Relaxed surfaces of Sb5La2SrS8Se4 (P1)

Miller indices refer to the conventional cell with roughly a = 12.1 Å, b = 4.0 Å, c = 10.8 Å, alpha = 89.5°, beta = 89.5°, gamma = 90.2°. A slab's termination, or an adsorbate's site, needn't be the most stable one. Unless it was free, the lattice is the bulk crystal's, which may come from another functional.

A (100) slab (2 La, 8 S, 5 Sb, 4 Se and 1 Sr atoms), relaxed in r2SCAN with the first 6 atoms held:
20
Lattice="4.1179 0 0 0.0732 10.6488 0 0 0 26.8826" pbc="T T F"
S 2.108 10.174 11.919
La 1.957 5.268 12.853
S 4.008 7.378 12.983
S 2.033 2.314 13.883
Sr 4.052 0.054 14.212
S 3.946 5.034 15.006
Se 1.913 3.295 7.784
Se 3.988 0.272 8.643
Sb 3.846 4.813 8.776
Se 1.946 6.758 9.945
Sb 1.948 1.402 9.967
Sb 3.755 8.508 10.845
Se 3.978 3.677 11.087
S 2.068 9.131 15.831
Sb 2.34 3.411 16.052
S 3.97 1.65 17.038
Sb 3.89 7.281 17.216
S 1.966 5.993 18.133
La 1.965 10.543 18.09
S 3.995 8.95 19.131

A (101) slab (4 La, 16 S, 10 Sb, 8 Se and 2 Sr atoms), relaxed in r2SCAN with the first 22 atoms held:
40
Lattice="4.1179 0 0 0.2684 16.0371 0 0 0 32.9803" pbc="T T F"
S 2.301 10.321 12.439
S 0.09 3.756 12.763
Se 1.909 0.174 13.201
La 2.181 5.408 13.947
S 0.146 7.509 13.856
La 2.225 13.031 14.001
Sb 2.693 9.361 14.636
Sb 3.695 0.673 15.222
S 4.215 11.249 15.231
S 4.276 14.313 15.682
Se 4.131 3.85 15.878
S 2.108 0.908 17.102
Se 1.909 6.478 17.279
Sb 2.185 3.892 17.844
S 2.316 9.62 18.052
Sb 3.987 11.473 18.504
Sb 3.5 7.627 19.024
Sr 0.276 15.555 19.002
S 2.327 13.256 19.174
Se 4.075 4.555 19.798
S 2.106 1.245 20.497
S 4.281 10.718 20.821
Se 0.323 11.235 8.865
Se 2.311 15.074 9.105
S 2.187 2.494 9.95
Sb 2.495 12.621 10.082
Sb 3.845 4.335 10.422
Sb 3.377 0.427 10.892
S 2.278 6.315 11.032
Sr 0.228 8.588 11.131
Se 4.325 13.679 11.877
Se 1.914 7.324 21.072
La 2.235 12.368 21.888
La 1.971 4.313 22.148
S 4.305 14.405 22.217
Sb 2.537 0.542 22.733
Sb 3.773 8.201 22.863
S 3.991 2.476 23.305
S 3.95 5.892 23.7
S 2.021 9.596 23.84
